Relaxed structures: I41/amd Sn(110) on I4/mcm Zr2Ni(101)

4 cells of Sn(110) on 2 of Zr2Ni(101), with [001] along [010]; the film is strained by +1.3% and +0.7% in the plane and −0.5% along its normal. The learned potential PET-MAD placed the film on the substrate, for up to three pairs of terminations. DFT then relaxed up to 6 Å on each side of the interface, with the rest of the substrate held and the rest of the film rigid, and the same atoms of each slab alone.

The interface (Ni12Sn24Zr24), relaxed in r2SCAN+rVV10:
60
Lattice="-3.9563 5.0951 0 -6.5618 -5.0951 0 0 0 35.84" pbc="T T F"
Zr -7.166 -0.231 6.749
Zr -1.907 -0.231 6.749
Ni -9.851 0.405 7.067
Ni -4.593 0.405 7.067
Zr -4.627 -2.259 7.356
Zr -3.324 2.836 7.356
Zr -7.337 -2.94 8.649
Zr -6.034 2.156 8.649
Ni -6.035 -0.599 8.98
Ni -0.776 -0.599 8.98
Zr -8.629 0.146 9.321
Zr -3.369 0.146 9.321
Zr -4.644 -2.275 10.673
Zr -3.341 2.82 10.673
Ni -7.283 -1.569 11.046
Ni -2.024 -1.569 11.046
Zr -5.943 0.801 11.388
Zr -0.684 0.801 11.388
Zr -8.594 0.153 12.701
Zr -3.341 0.165 12.69
Ni -7.253 2.528 13.063
Ni -1.984 2.534 13.071
Zr -5.909 -1.878 13.419
Zr -4.607 3.222 13.416
Zr -5.937 0.806 14.771
Zr -0.646 0.8 14.759
Ni -8.51 1.543 15.146
Ni -3.247 1.533 15.095
Zr -3.224 -1.24 15.411
Zr -8.488 -1.228 15.461
Zr -5.921 -1.869 16.832
Zr -4.622 3.168 16.822
Ni -4.601 0.443 16.98
Ni -9.849 0.468 17.021
Zr -2.005 1.137 17.473
Zr -7.266 1.105 17.587
Sn -3.195 -1.298 18.486
Sn -8.658 -1.275 18.6
Sn -6.162 -3.562 19.323
Sn -4.625 1.409 19.347
Sn -6.444 -0.534 20.642
Sn -2.019 0.652 20.784
Sn -3.943 -2.914 21.101
Sn -3.834 3.593 21.251
Sn -7.773 -2.161 22.953
Sn -3.537 -0.668 23.103
Sn -5.428 1.679 23.114
Sn -5.75 -4.413 23.203
Sn -5.538 -1.592 25.137
Sn -1.268 -0.318 25.137
Sn -7.516 0.956 25.137
Sn -3.246 2.229 25.137
Sn -6.678 -3.504 27.252
Sn -8.657 -0.957 27.252
Sn -4.387 0.317 27.252
Sn -6.365 2.864 27.252
Sn -4.548 -2.861 29.225
Sn -6.527 -0.314 29.225
Sn -2.257 0.96 29.225
Sn -4.235 3.508 29.225

The strained slab of I41/amd Sn(110) alone (Sn24), relaxed in r2SCAN+rVV10:
24
Lattice="-3.9563 5.0951 0 -6.5618 -5.0951 0 0 0 24" pbc="T T F"
Sn -6.429 -4.478 6.834
Sn -8.406 -1.93 6.835
Sn -4.137 -0.658 6.835
Sn -6.115 1.89 6.834
Sn -4.552 -3.137 8.726
Sn -6.529 -0.588 8.727
Sn -2.26 0.685 8.726
Sn -4.239 3.232 8.725
Sn -7.403 -2.844 10.988
Sn -3.134 -1.569 10.988
Sn -9.381 -0.296 10.988
Sn -5.112 0.98 10.988
Sn -5.414 -1.751 12.997
Sn -1.144 -0.477 12.997
Sn -7.392 0.797 12.997
Sn -3.122 2.071 12.997
Sn -6.554 -3.663 15.112
Sn -8.533 -1.115 15.112
Sn -4.263 0.158 15.112
Sn -6.241 2.706 15.112
Sn -4.424 -3.02 17.085
Sn -6.403 -0.472 17.085
Sn -2.133 0.801 17.085
Sn -4.111 3.349 17.085
